Relaxed point defects in Sc2CO (R-3m)

Each is one defect in a periodic cell, named by the atoms that it adds and removes. Nearby atoms may have rearranged, and its site needn't be the most stable one. Unless it was free, the lattice is the bulk crystal's, which may come from another functional.

One C vacancy (C14O15Sc30, charge +2), loosely relaxed in r2SCAN:
59
Lattice="4.8523 -6.5368 -5.282 3.2349 -7.4706 5.282 -8.0872 -0.9338 -5.282" pbc="T T T"
O -1.621 -8.405 -7.942
O -3.246 -5.626 -7.945
Sc -3.241 -7.47 -6.558
Sc -1.619 -10.257 -6.54
Sc -0.02 -7.476 -6.539
Sc -4.839 -4.677 -6.544
C 0.005 -9.343 -5.286
C -4.854 -6.53 -5.284
C -1.605 -6.538 -5.286
C 1.664 -6.539 -5.294
C -6.49 -3.698 -5.282
C -3.238 -3.734 -5.283
Sc 1.687 -13.972 -3.977
Sc 0.005 -11.219 -4.015
Sc 3.24 -11.208 -4.024
Sc 4.848 -8.48 -3.974
Sc -1.609 -8.4 -4.025
Sc 1.623 -8.399 -4.01
Sc -3.233 -5.596 -4.026
Sc -0.018 -5.6 -4.015
Sc 3.167 -5.568 -3.963
Sc -4.868 -2.792 -4.021
Sc -1.62 -2.81 -4.023
O 3.197 -13.087 -2.669
O 4.85 -10.239 -2.673
O 3.259 -7.457 -2.671
O 1.651 -4.686 -2.671
O -1.65 -10.257 -2.617
O 1.611 -10.27 -2.644
O -3.259 -7.487 -2.619
O 0.001 -7.471 -2.644
O -4.849 -4.704 -2.616
O -1.61 -4.672 -2.645
O -3.196 -1.857 -2.62
Sc 4.869 -12.15 -1.267
Sc 1.622 -12.133 -1.267
Sc -3.166 -9.374 -1.325
Sc 0.019 -9.344 -1.274
Sc 3.234 -9.347 -1.262
Sc -4.847 -6.463 -1.314
Sc -1.622 -6.544 -1.278
Sc 1.61 -6.543 -1.263
Sc -3.238 -3.734 -1.265
Sc -0.004 -3.723 -1.274
Sc -1.687 -0.97 -1.312
C 3.239 -11.21 -0.006
C 6.491 -11.245 -0.006
C -1.663 -8.404 0.005
C 1.606 -8.405 -0.004
C 4.855 -8.413 -0.004
C -3.252 -5.629 -0.002
C -0.004 -5.601 -0.003
C -1.599 -2.778 -0.006
Sc 4.839 -10.266 1.256
Sc 0.022 -7.468 1.25
Sc 3.242 -7.473 1.27
Sc 1.62 -4.685 1.252
O 3.249 -9.32 2.657
O 1.621 -6.539 2.654

One Sc vacancy (C15O15Sc29, charge -3), loosely relaxed in r2SCAN:
59
Lattice="4.8523 -6.5368 -5.282 3.2349 -7.4706 5.282 -8.0872 -0.9338 -5.282" pbc="T T T"
O -1.472 -8.477 -8.03
O -3.232 -5.439 -8.029
Sc -1.667 -10.202 -6.546
Sc -0.091 -7.458 -6.546
Sc -4.815 -4.738 -6.544
C -0.026 -9.321 -5.311
C 1.636 -6.531 -5.296
C -3.218 -3.752 -5.292
C -1.525 -6.485 -5.216
Sc -1.656 -8.38 -4.071
Sc -3.23 -5.657 -4.081
Sc 1.586 -14.021 -3.98
Sc -0.014 -11.2 -4.024
Sc 3.224 -11.2 -4.025
Sc 1.608 -8.393 -4.025
Sc 4.851 -8.365 -3.974
Sc -0.004 -5.602 -4.002
Sc 3.251 -5.613 -3.98
Sc -4.85 -2.81 -4.029
Sc -1.604 -2.81 -4.035
O 1.598 -10.262 -2.663
O -3.246 -7.471 -2.671
O 3.086 -7.545 -2.739
O -3.199 -1.87 -2.66
O 3.212 -13.076 -2.645
O -1.611 -10.26 -2.63
O 4.824 -10.23 -2.632
O -0.009 -7.474 -2.631
O -4.848 -4.667 -2.635
O -1.601 -4.655 -2.628
O 1.663 -4.698 -2.612
Sc 1.596 -12.2 -1.261
Sc -3.235 -9.352 -1.265
Sc 0.005 -9.343 -1.278
Sc 3.281 -9.294 -1.258
Sc -4.867 -6.518 -1.264
Sc -1.602 -6.535 -1.259
Sc 1.705 -6.532 -1.264
Sc -3.254 -3.732 -1.273
Sc -1.638 -0.924 -1.266
Sc 4.849 -12.142 -1.242
Sc -0.006 -3.722 -1.247
C 3.234 -11.204 -0.003
C 6.472 -11.222 -0.013
C -4.841 -8.401 0.007
C -1.609 -8.399 -0.014
C 1.625 -8.398 0.002
C -3.24 -5.6 -0.019
C -0.027 -5.601 0.01
C -1.622 -2.802 -0.009
C 1.604 -2.784 -0.005
C 4.848 -8.508 0.071
C 3.138 -5.548 0.075
Sc 0.017 -7.471 1.25
Sc 3.294 -7.444 1.197
Sc 4.852 -10.272 1.273
Sc 1.624 -4.663 1.276
O 3.238 -9.359 2.668
O 1.59 -6.537 2.665

One Sc vacancy (C15O15Sc29, charge -2, atomic moments summing to 0.7 μB), loosely relaxed in r2SCAN:
59
Lattice="4.8523 -6.5368 -5.282 3.2349 -7.4706 5.282 -8.0872 -0.9338 -5.282" pbc="T T T"
C -3.224 -7.467 -10.552
O -1.476 -8.485 -8.02
O -3.238 -5.431 -8.016
Sc -1.635 -10.208 -6.57
Sc -4.804 -4.718 -6.561
Sc -0.082 -7.452 -6.55
C -0.031 -9.316 -5.31
C 1.636 -6.525 -5.294
C -3.219 -3.757 -5.292
C -1.524 -6.48 -5.215
Sc -1.636 -8.36 -4.064
Sc -3.209 -5.652 -4.069
Sc 1.586 -14.02 -3.976
Sc -0.009 -11.198 -4.029
Sc 3.226 -11.203 -4.025
Sc 1.609 -8.394 -4.032
Sc 4.848 -8.37 -3.974
Sc 0.003 -5.597 -4.004
Sc 3.247 -5.613 -3.982
Sc -4.85 -2.812 -4.029
Sc -1.615 -2.813 -4.029
O 1.603 -10.262 -2.666
O -3.25 -7.475 -2.662
O 3.088 -7.542 -2.736
O -3.199 -1.871 -2.659
O 3.212 -13.076 -2.642
O -1.621 -10.259 -2.635
O 4.836 -10.241 -2.64
O -0.01 -7.471 -2.631
O -4.848 -4.676 -2.638
O -1.599 -4.652 -2.628
O 1.66 -4.68 -2.625
Sc 1.594 -12.195 -1.266
Sc -3.231 -9.349 -1.259
Sc -0.003 -9.342 -1.279
Sc 3.241 -9.304 -1.276
Sc 1.689 -6.554 -1.274
Sc -4.857 -6.518 -1.261
Sc -1.604 -6.537 -1.257
Sc -3.244 -3.731 -1.273
Sc -1.64 -0.926 -1.258
Sc 4.848 -12.136 -1.242
Sc -0.004 -3.728 -1.244
C 3.242 -11.183 -0.004
C 6.461 -11.196 -0.014
C 4.824 -8.471 0.05
C -1.609 -8.402 -0.012
C 1.615 -8.402 0.001
C -3.236 -5.598 -0.018
C -0.011 -5.604 0.009
C -1.621 -2.805 -0.008
C 1.618 -2.808 -0.006
C 3.165 -5.587 0.064
Sc 4.849 -10.271 1.278
Sc 0.005 -7.475 1.257
Sc 3.24 -7.472 1.258
Sc 1.618 -4.671 1.276
O 3.242 -9.353 2.663
O 1.594 -6.539 2.662

One interstitial O atom (C15O16Sc30, charge -2), loosely relaxed in r2SCAN:
61
Lattice="4.8523 -6.5368 -5.282 3.2349 -7.4706 5.282 -8.0872 -0.9338 -5.282" pbc="T T T"
O -1.684 -8.397 -7.919
O -3.232 -5.61 -7.92
Sc -1.639 -10.263 -6.535
Sc -3.24 -7.471 -6.548
Sc -0.018 -7.491 -6.542
Sc -4.845 -4.672 -6.54
C -1.596 -12.129 -5.257
C -3.23 -9.34 -5.291
C 3.224 -9.345 -5.283
C -1.641 -6.528 -5.28
C 1.597 -6.53 -5.278
C -6.47 -3.733 -5.27
C -3.236 -3.74 -5.293
C -0.023 -9.344 -5.237
Sc 1.629 -14.012 -4.035
Sc 0.005 -11.208 -4.009
Sc 3.232 -11.215 -4.036
Sc -1.631 -8.397 -4.011
Sc 1.606 -8.41 -4.007
Sc 4.861 -8.403 -4.014
Sc -3.246 -5.597 -4.021
Sc -0.012 -5.598 -4.025
Sc 3.242 -5.597 -4.01
Sc -4.86 -2.811 -4.023
Sc -1.607 -2.768 -4.031
O 1.632 -10.32 -2.685
O 4.834 -10.22 -2.661
O -3.239 -7.471 -2.664
O -0.047 -7.442 -2.684
O 3.262 -7.442 -2.692
O -1.624 -4.657 -2.657
O 1.649 -4.715 -2.66
O 3.241 -13.084 -2.649
O -1.568 -10.282 -2.635
O -4.842 -4.668 -2.64
O -3.61 -2.054 -2.535
Sc 1.619 -12.139 -1.266
Sc 4.863 -12.116 -1.267
Sc -3.225 -9.37 -1.27
Sc -0.002 -9.332 -1.29
Sc 3.226 -9.335 -1.3
Sc -4.878 -6.511 -1.274
Sc -1.625 -6.532 -1.265
Sc 1.614 -6.542 -1.294
Sc -3.274 -3.727 -1.269
Sc 0.026 -3.736 -1.265
Sc -1.63 -0.931 -1.194
C 1.625 -8.408 -0.274
C 3.228 -11.198 -0.007
C -4.839 -8.395 -0.013
C -1.607 -8.399 -0.005
C -3.227 -5.612 0.005
C 0.001 -5.618 -0.008
C 3.235 -5.599 -0.009
Sc 3.207 -7.491 1.249
Sc 4.877 -10.288 1.263
Sc 0.033 -7.487 1.262
Sc 1.615 -4.649 1.26
O 1.629 -8.409 2.119
O 3.605 -9.561 2.729
O 1.595 -6.121 2.736

One interstitial C atom (C16O15Sc30, charge +4), loosely relaxed in r2SCAN:
61
Lattice="4.8523 -6.5368 -5.282 3.2349 -7.4706 5.282 -8.0872 -0.9338 -5.282" pbc="T T T"
O -1.626 -8.409 -7.888
O -3.276 -5.622 -7.916
Sc -0.022 -7.472 -6.559
Sc -4.794 -4.702 -6.579
Sc -1.617 -10.268 -6.532
Sc -3.232 -7.458 -6.532
C -0.008 -9.353 -5.286
C 1.655 -6.553 -5.281
C -1.616 -6.527 -5.287
C -3.29 -3.727 -5.271
C -6.611 -3.484 -5.268
C 3.193 -9.369 -5.221
Sc -1.586 -8.367 -4.095
Sc 1.697 -14.016 -3.996
Sc 3.184 -11.268 -3.991
Sc -0.003 -11.236 -4.01
Sc 1.528 -8.411 -3.999
Sc -3.254 -5.58 -4.018
Sc -0.017 -5.607 -4.007
Sc 3.159 -5.576 -3.97
Sc -1.611 -2.808 -3.991
Sc -4.794 -2.727 -3.998
Sc 4.529 -8.581 -3.638
O 3.203 -13.104 -2.655
O -1.576 -10.299 -2.651
O -3.222 -7.424 -2.656
O 1.6 -10.293 -2.618
O 4.825 -10.324 -2.612
O 0.002 -7.455 -2.65
O 3.179 -7.452 -2.614
O -4.872 -4.689 -2.628
O 1.643 -4.658 -2.635
O -1.601 -4.647 -2.611
O -3.243 -1.87 -2.632
Sc -2.917 -9.161 -1.622
Sc 4.856 -12.169 -1.25
Sc 1.618 -12.145 -1.261
Sc 0.078 -9.338 -1.267
Sc -4.86 -6.483 -1.292
Sc -1.584 -6.479 -1.277
Sc 1.604 -6.512 -1.257
Sc -3.282 -3.751 -1.251
Sc -0.098 -3.727 -1.269
Sc -1.687 -1.012 -1.269
Sc 3.186 -9.381 -1.173
C 6.491 -11.273 0.001
C 3.217 -11.224 0.017
C -1.59 -8.379 -0.045
C 1.609 -8.396 0.02
C 4.844 -8.409 0.009
C -3.262 -5.659 0.002
C 0.01 -5.552 0.013
C 3.198 -5.543 0.013
C 0.797 -1.403 0.003
C 0.126 -0.25 -0.005
Sc 4.831 -10.295 1.263
Sc 0.03 -7.459 1.268
Sc 3.219 -7.482 1.264
Sc 1.611 -4.731 1.307
O 3.215 -9.35 2.616
O 1.622 -6.523 2.641

One interstitial C atom (C16O15Sc30, charge -2), loosely relaxed in r2SCAN:
61
Lattice="4.8523 -6.5368 -5.282 3.2349 -7.4706 5.282 -8.0872 -0.9338 -5.282" pbc="T T T"
O -3.207 -5.674 -7.987
O -1.747 -8.349 -7.835
Sc -1.639 -10.27 -6.474
Sc 0.036 -7.466 -6.481
Sc -3.222 -7.44 -6.514
Sc -4.829 -4.613 -6.48
C -2.808 -3.96 -5.692
C 1.618 -12.103 -5.279
C 3.213 -9.32 -5.296
C -1.56 -6.58 -5.266
C -4.852 -6.495 -5.256
C -1.596 -12.123 -5.224
C -3.252 -9.321 -5.235
C -0.001 -9.34 -5.241
C 1.636 -6.522 -5.24
C -3.661 -3.474 -4.82
Sc -3.198 -5.554 -4.05
Sc 1.581 -13.975 -4.039
Sc 0.012 -11.195 -3.972
Sc 3.255 -11.174 -4.048
Sc -1.616 -8.376 -3.99
Sc 1.635 -8.415 -3.983
Sc 4.816 -8.391 -4.008
Sc 0.025 -5.596 -4.007
Sc 3.256 -5.587 -3.982
Sc -1.641 -2.821 -4.036
Sc -5.079 -2.651 -3.822
O 3.364 -13.095 -2.682
O 1.75 -10.238 -2.725
O -1.641 -4.646 -2.669
O -1.592 -10.263 -2.568
O 4.85 -10.253 -2.62
O 0.002 -7.459 -2.612
O 3.212 -7.456 -2.612
O -3.236 -7.446 -2.63
O 1.613 -4.652 -2.61
O -4.99 -4.672 -2.513
O -3.258 -1.761 -2.528
Sc 1.84 -12.254 -1.418
Sc -4.873 -6.491 -1.253
Sc -3.252 -3.712 -1.267
Sc 0.021 -3.712 -1.252
Sc -1.635 -0.914 -1.256
Sc 4.884 -12.118 -1.231
Sc -0.038 -9.354 -1.189
Sc -3.264 -9.305 -1.234
Sc 3.219 -9.348 -1.238
Sc -1.624 -6.532 -1.248
Sc 1.615 -6.522 -1.239
C 8.069 -13.987 0.004
C 3.332 -11.211 0.001
C 1.613 -8.411 0.019
C -1.676 -8.328 0.028
C 0.014 -5.587 -0.005
C 1.52 -2.759 0.041
Sc 4.831 -10.264 1.293
Sc -0.016 -7.464 1.28
Sc 3.234 -7.452 1.283
Sc 1.627 -4.626 1.282
O 3.24 -9.323 2.653
O 1.64 -6.514 2.656

One interstitial C atom (C16O15Sc30, charge -1, atomic moments summing to 0.7 μB), loosely relaxed in r2SCAN:
61
Lattice="4.8523 -6.5368 -5.282 3.2349 -7.4706 5.282 -8.0872 -0.9338 -5.282" pbc="T T T"
O -3.204 -5.675 -7.99
O -1.74 -8.349 -7.84
Sc -1.641 -10.274 -6.474
Sc 0.042 -7.472 -6.483
Sc -3.226 -7.444 -6.523
Sc -4.843 -4.619 -6.48
C -2.816 -3.932 -5.7
C 1.623 -12.111 -5.277
C 3.206 -9.322 -5.294
C -4.851 -6.498 -5.255
C -1.587 -6.541 -5.259
C -1.591 -12.122 -5.226
C -3.248 -9.317 -5.237
C -0.008 -9.332 -5.242
C 1.63 -6.523 -5.24
C -3.655 -3.503 -4.818
Sc 1.572 -13.971 -4.035
Sc 0.012 -11.195 -3.968
Sc 3.257 -11.17 -4.047
Sc -1.616 -8.392 -3.99
Sc 1.638 -8.409 -3.987
Sc 4.807 -8.392 -4.01
Sc -3.213 -5.613 -4.013
Sc 0.031 -5.59 -4.002
Sc 3.25 -5.587 -3.979
Sc -1.627 -2.816 -4.039
Sc -5.093 -2.655 -3.816
O 3.354 -13.095 -2.679
O 1.732 -10.247 -2.705
O -1.647 -4.65 -2.665
O -1.591 -10.257 -2.573
O 4.852 -10.256 -2.62
O -0.002 -7.473 -2.6
O 3.212 -7.458 -2.61
O -3.234 -7.433 -2.636
O 1.617 -4.647 -2.605
O -4.969 -4.659 -2.533
O -3.268 -1.76 -2.529
Sc 1.855 -12.251 -1.423
Sc -3.249 -3.712 -1.27
Sc 0.016 -3.709 -1.253
Sc -1.634 -0.915 -1.259
Sc 4.896 -12.117 -1.23
Sc -3.267 -9.315 -1.234
Sc -0.025 -9.294 -1.224
Sc 3.232 -9.345 -1.243
Sc -4.875 -6.497 -1.25
Sc -1.621 -6.514 -1.246
Sc 1.619 -6.509 -1.243
C 8.073 -13.985 0.002
C 3.329 -11.213 0.003
C -1.649 -8.364 0.023
C 1.615 -8.409 0.016
C 0.012 -5.588 -0.002
C 1.522 -2.76 0.041
Sc 4.834 -10.264 1.295
Sc -0.01 -7.461 1.285
Sc 3.231 -7.463 1.287
Sc 1.62 -4.63 1.286
O 3.235 -9.325 2.65
O 1.64 -6.515 2.654

One interstitial Sc atom (C15O15Sc31, charge +3), loosely relaxed in r2SCAN:
61
Lattice="4.8523 -6.5368 -5.282 3.2349 -7.4706 5.282 -8.0872 -0.9338 -5.282" pbc="T T T"
O -1.681 -8.426 -7.924
O -3.217 -5.61 -7.921
Sc -3.244 -7.466 -6.56
Sc -4.855 -4.684 -6.553
Sc -1.652 -10.283 -6.515
Sc -0.003 -7.478 -6.542
C -1.604 -12.143 -5.277
C -0.012 -9.341 -5.277
C -1.623 -6.529 -5.292
C 1.634 -6.536 -5.288
C -3.217 -3.75 -5.284
Sc 0.017 -11.238 -4.059
Sc -1.649 -8.385 -4.058
Sc 1.617 -8.387 -4.06
Sc 1.596 -13.997 -4.014
Sc 3.177 -11.124 -4.025
Sc 4.746 -8.387 -4.014
Sc 0.059 -5.689 -4.025
Sc -3.225 -5.606 -4.021
Sc 3.249 -5.603 -4.011
Sc -1.219 -3.032 -3.959
Sc -5.253 -2.981 -3.927
O 1.611 -10.266 -2.663
O 0.011 -7.486 -2.66
O -4.916 -4.675 -2.651
O 3.224 -13.007 -2.645
O -1.604 -10.276 -2.647
O 4.82 -10.247 -2.626
O -3.237 -7.465 -2.638
O 3.225 -7.472 -2.642
O -1.544 -4.706 -2.645
O 1.66 -4.69 -2.63
O -3.252 -1.864 -2.44
Sc 0.011 -9.348 -1.603
Sc 1.64 -12.164 -1.273
Sc 4.897 -12.125 -1.25
Sc -3.257 -9.332 -1.269
Sc 3.268 -9.343 -1.266
Sc -4.841 -6.547 -1.28
Sc -1.633 -6.523 -1.276
Sc 1.638 -6.528 -1.27
Sc -3.262 -3.719 -1.268
Sc -0.01 -3.728 -1.27
Sc -1.628 -0.928 -1.275
C 3.312 -11.248 -0.013
C -4.844 -8.407 -0.018
C -1.623 -8.4 0.009
C 1.632 -8.408 0.006
C 4.834 -8.408 0.011
C -3.229 -5.609 -0.023
C 3.223 -5.596 0.002
C -0.007 -5.54 -0.016
C -1.624 -2.796 -0.013
C 1.565 -2.828 -0.017
Sc 0.007 -9.349 0.861
Sc 4.964 -10.281 1.282
Sc 3.244 -7.47 1.262
Sc -0.043 -7.042 1.341
Sc 1.624 -4.665 1.265
O 3.289 -9.379 2.644
O 1.592 -6.478 2.63

O in place of one Sc atom (C15O16Sc29, charge +1), loosely relaxed in r2SCAN:
60
Lattice="4.8523 -6.5368 -5.282 3.2349 -7.4706 5.282 -8.0872 -0.9338 -5.282" pbc="T T T"
O -1.462 -8.484 -8.019
O -3.236 -5.421 -8.017
Sc 0.064 -7.558 -6.66
Sc -1.643 -10.246 -6.591
Sc -4.836 -4.697 -6.578
O -2.576 -7.06 -5.731
C -0.059 -9.305 -5.32
C 1.563 -6.543 -5.307
C 4.831 -6.544 -5.275
C -3.217 -3.782 -5.316
C -1.577 -6.51 -5.192
Sc -0.01 -11.231 -4.061
Sc 1.597 -14.027 -3.982
Sc 3.227 -11.201 -4.05
Sc -1.658 -8.532 -4.01
Sc 1.602 -8.399 -4.046
Sc 4.842 -8.375 -3.976
Sc -3.358 -5.58 -4.001
Sc 0.043 -5.588 -3.987
Sc 3.27 -5.62 -3.979
Sc -4.879 -2.796 -4.05
Sc -1.62 -2.816 -4.038
O -1.631 -10.257 -2.661
O 4.843 -10.255 -2.654
O 3.074 -7.555 -2.721
O -3.246 -7.48 -2.707
O -0.034 -7.477 -2.658
O -4.841 -4.687 -2.656
O -1.626 -4.67 -2.655
O 1.612 -4.696 -2.657
O 3.187 -13.094 -2.642
O 1.618 -10.296 -2.646
O -3.237 -1.867 -2.649
Sc 1.569 -12.028 -1.391
Sc 4.844 -12.16 -1.278
Sc -3.253 -9.352 -1.267
Sc -0.022 -9.311 -1.286
Sc 3.233 -9.269 -1.319
Sc 1.659 -6.568 -1.299
Sc -4.88 -6.547 -1.27
Sc -1.623 -6.547 -1.292
Sc -3.215 -3.761 -1.286
Sc -0.005 -3.724 -1.264
Sc -1.607 -0.945 -1.284
C 3.218 -11.226 -0.02
C 6.459 -11.226 -0.02
C -1.62 -8.408 -0.033
C 1.613 -8.411 -0.018
C -3.233 -5.602 -0.034
C 0.02 -5.609 -0.007
C -1.631 -2.81 -0.014
C 1.609 -2.803 -0.026
C 4.83 -8.521 0.062
C 3.162 -5.557 0.061
Sc 0.009 -7.465 1.237
Sc 3.24 -7.482 1.24
Sc 4.867 -10.325 1.285
Sc 1.576 -4.642 1.288
O 1.588 -6.553 2.647
O 3.201 -9.351 2.651

O in place of one Sc atom (C15O16Sc29, charge -1, atomic moments summing to 1.4 μB), loosely relaxed in r2SCAN:
60
Lattice="4.8523 -6.5368 -5.282 3.2349 -7.4706 5.282 -8.0872 -0.9338 -5.282" pbc="T T T"
O -1.467 -8.491 -8.032
O -3.241 -5.425 -8.031
Sc -1.659 -10.238 -6.58
Sc 0.002 -7.513 -6.606
Sc -4.84 -4.716 -6.581
O -2.556 -7.051 -5.704
C -0.055 -9.311 -5.326
C 1.613 -6.545 -5.308
C -3.228 -3.778 -5.316
C -1.489 -6.457 -5.174
Sc -0.018 -11.221 -4.056
Sc -1.664 -8.453 -4.063
Sc -3.293 -5.621 -4.053
Sc 1.589 -14.028 -3.989
Sc 3.219 -11.207 -4.047
Sc 1.605 -8.402 -4.04
Sc 4.847 -8.378 -3.984
Sc 0.012 -5.598 -4.015
Sc 3.256 -5.626 -3.995
Sc -4.868 -2.81 -4.048
Sc -1.621 -2.815 -4.038
O 3.193 -13.092 -2.652
O -1.627 -10.251 -2.662
O 1.607 -10.301 -2.653
O 4.83 -10.251 -2.65
O 3.075 -7.553 -2.732
O -3.254 -7.481 -2.706
O -4.838 -4.69 -2.659
O -0.013 -7.495 -2.637
O 1.628 -4.698 -2.642
O -1.618 -4.641 -2.625
O -3.233 -1.861 -2.647
Sc 4.846 -12.158 -1.266
Sc 1.579 -12.093 -1.332
Sc -3.245 -9.358 -1.278
Sc -0.021 -9.325 -1.293
Sc 3.246 -9.294 -1.296
Sc 1.657 -6.561 -1.293
Sc -4.875 -6.538 -1.275
Sc -1.617 -6.544 -1.286
Sc -3.236 -3.754 -1.286
Sc -0.012 -3.73 -1.263
Sc -1.624 -0.935 -1.274
C 3.218 -11.214 -0.022
C 6.463 -11.229 -0.027
C -1.618 -8.41 -0.032
C 1.609 -8.412 -0.01
C -3.243 -5.606 -0.036
C -0.019 -5.611 -0.006
C -1.631 -2.811 -0.014
C 1.606 -2.798 -0.023
C 0.001 -0.009 -0.001
C 4.818 -8.556 0.06
C 3.103 -5.55 0.063
Sc 0.003 -7.472 1.237
Sc 3.253 -7.475 1.216
Sc 4.848 -10.309 1.269
Sc 1.584 -4.659 1.274
O 3.212 -9.356 2.65
O 1.582 -6.548 2.648

O in place of one Sc atom (C15O16Sc29, charge -3), loosely relaxed in r2SCAN:
60
Lattice="4.8523 -6.5368 -5.282 3.2349 -7.4706 5.282 -8.0872 -0.9338 -5.282" pbc="T T T"
C -3.218 -7.474 -10.534
O -1.458 -8.491 -8.006
Sc -1.657 -10.215 -6.536
Sc -0.088 -7.467 -6.533
Sc -4.805 -4.719 -6.548
O -4.454 -6.778 -6.416
C -0.028 -9.326 -5.312
C 1.65 -6.541 -5.271
C -3.204 -3.767 -5.278
C -1.535 -6.487 -5.187
Sc -1.655 -8.387 -4.059
Sc 1.594 -14.012 -3.961
Sc 0.014 -11.203 -4.029
Sc 3.246 -11.216 -4.022
Sc 1.612 -8.422 -4.025
Sc 4.85 -8.394 -3.961
Sc -3.161 -5.622 -4.013
Sc 0.026 -5.608 -3.999
Sc -4.85 -2.821 -4.018
Sc -1.594 -2.82 -4.033
Sc 3.285 -5.644 -3.931
O 0.12 -12.863 -2.798
O 3.095 -7.677 -2.794
O 1.604 -10.272 -2.656
O -3.191 -1.875 -2.654
O 3.232 -13.091 -2.632
O -1.597 -10.289 -2.606
O 4.838 -10.258 -2.621
O -3.226 -7.495 -2.63
O 0.015 -7.484 -2.611
O -4.835 -4.685 -2.624
O -1.609 -4.665 -2.636
O 1.592 -4.66 -2.618
Sc 1.613 -12.204 -1.253
Sc 0.017 -9.359 -1.269
Sc 3.29 -9.315 -1.255
Sc 1.684 -6.566 -1.272
Sc -3.241 -3.74 -1.265
Sc 4.87 -12.158 -1.225
Sc -3.221 -9.366 -1.239
Sc -1.591 -6.554 -1.244
Sc -4.852 -6.537 -1.247
Sc 0.007 -3.738 -1.24
Sc -1.634 -0.938 -1.246
C 3.249 -11.218 0.003
C 6.481 -11.236 0.007
C -1.59 -8.416 -0.001
C 1.64 -8.413 0.013
C -3.222 -5.607 -0.03
C -0.024 -5.612 0.026
C -1.616 -2.826 -0.019
C 1.604 -2.792 0.009
C 4.841 -8.507 0.096
C 3.134 -5.547 0.126
Sc 4.872 -10.302 1.279
Sc 0.02 -7.484 1.266
Sc 3.294 -7.538 1.266
Sc 1.648 -4.685 1.273
O 3.241 -9.339 2.67
O 1.61 -6.556 2.675

O in place of one Sc atom (C15O16Sc29, charge -2, atomic moments summing to 0.7 μB), loosely relaxed in r2SCAN:
60
Lattice="4.8523 -6.5368 -5.282 3.2349 -7.4706 5.282 -8.0872 -0.9338 -5.282" pbc="T T T"
C -3.213 -7.487 -10.533
O -1.462 -8.495 -8.007
Sc -4.775 -4.631 -6.573
Sc -1.659 -10.214 -6.532
Sc -0.088 -7.467 -6.532
C -0.03 -9.325 -5.311
C 1.651 -6.543 -5.274
C -6.451 -3.766 -5.282
C -3.203 -3.763 -5.279
C -1.544 -6.48 -5.185
Sc -1.667 -8.383 -4.068
Sc 1.589 -14.015 -3.956
Sc 0.015 -11.202 -4.033
Sc 3.233 -11.212 -4.022
Sc 1.614 -8.425 -4.03
Sc 4.841 -8.384 -3.956
Sc -3.13 -5.593 -3.995
Sc 0.031 -5.606 -4
Sc -4.842 -2.814 -4.003
Sc -1.589 -2.826 -4.03
Sc 3.27 -5.631 -3.939
O 0.121 -12.86 -2.792
O 3.104 -7.68 -2.781
O 1.624 -10.279 -2.66
O -3.193 -1.88 -2.657
O 3.244 -13.095 -2.637
O -1.59 -10.288 -2.597
O 4.86 -10.269 -2.637
O -3.24 -7.493 -2.64
O 0.031 -7.489 -2.603
O -4.841 -4.694 -2.629
O -1.602 -4.665 -2.632
O 1.592 -4.658 -2.635
Sc 1.622 -12.203 -1.26
Sc 0.014 -9.349 -1.265
Sc 3.287 -9.325 -1.253
Sc 1.643 -6.622 -1.282
Sc -3.241 -3.737 -1.264
Sc 4.869 -12.164 -1.228
Sc -3.226 -9.347 -1.234
Sc -1.602 -6.555 -1.238
Sc -4.854 -6.533 -1.247
Sc 0.017 -3.744 -1.246
Sc -1.632 -0.942 -1.241
O 3.539 -5.764 -1.14
C 3.252 -11.22 -0.003
C 6.486 -11.238 0.005
C -1.593 -8.417 -0.001
C 1.636 -8.424 0.014
C -3.212 -5.609 -0.031
C 0.01 -5.615 0.02
C -1.608 -2.829 -0.02
C 4.829 -8.498 0.097
C 3.17 -5.581 0.133
Sc 4.868 -10.309 1.273
Sc 3.276 -7.583 1.295
Sc 0.012 -7.49 1.275
Sc 1.604 -4.665 1.307
O 3.239 -9.35 2.67
O 1.625 -6.554 2.659

C in place of one Sc atom (C16O15Sc29, charge +3), relaxed in r2SCAN:
60
Lattice="4.8523 -6.5368 -5.282 3.2349 -7.4706 5.282 -8.0872 -0.9338 -5.282" pbc="T T T"
O -1.456 -8.501 -8.039
O -3.238 -5.408 -8.031
Sc -0.01 -7.5 -6.65
Sc -1.633 -10.182 -6.598
Sc -4.774 -4.72 -6.587
C -3.298 -7.475 -5.493
C -2.006 -6.759 -5.467
C -3.244 -8.991 -5.354
C -0.03 -9.3 -5.307
C -4.587 -6.698 -5.336
C 1.541 -6.522 -5.317
C 4.838 -6.533 -5.265
C -6.419 -3.798 -5.319
C -3.188 -3.775 -5.299
Sc -0.016 -11.208 -4.04
Sc 3.253 -11.2 -4.036
Sc 1.622 -8.396 -4.042
Sc 4.857 -8.377 -3.978
Sc 0.038 -5.578 -4.02
Sc 3.255 -5.61 -3.988
Sc -4.859 -2.815 -4.023
Sc -1.599 -2.81 -4.015
Sc 1.564 -14.037 -3.943
Sc -1.574 -8.462 -3.919
Sc -3.263 -5.554 -3.9
O 4.877 -10.25 -2.66
O -1.627 -10.236 -2.682
O 3.074 -7.567 -2.733
O -0.03 -7.462 -2.683
O -4.82 -4.69 -2.681
O -1.62 -4.697 -2.695
O 1.609 -4.68 -2.687
O 3.201 -13.085 -2.644
O 1.636 -10.276 -2.633
O -3.237 -7.46 -2.589
O -3.23 -1.867 -2.642
Sc 1.591 -12.123 -1.383
Sc 4.85 -12.113 -1.3
Sc -3.229 -9.344 -1.253
Sc 0.018 -9.324 -1.289
Sc 3.216 -9.259 -1.335
Sc 1.686 -6.579 -1.306
Sc -4.851 -6.531 -1.254
Sc -1.603 -6.537 -1.268
Sc -3.199 -3.719 -1.28
Sc 0.043 -3.743 -1.272
Sc -1.621 -0.94 -1.265
C 3.222 -11.206 -0.027
C 6.424 -11.137 -0.028
C -1.591 -8.41 -0.014
C 1.631 -8.413 -0.007
C -3.218 -5.588 -0.012
C 0.07 -5.618 -0.015
C -1.605 -2.808 -0.027
Sc 4.851 -10.268 1.24
Sc 0.004 -7.47 1.265
Sc 1.631 -4.677 1.254
Sc 3.174 -7.505 1.353
O 3.242 -9.321 2.614
O 1.63 -6.535 2.626
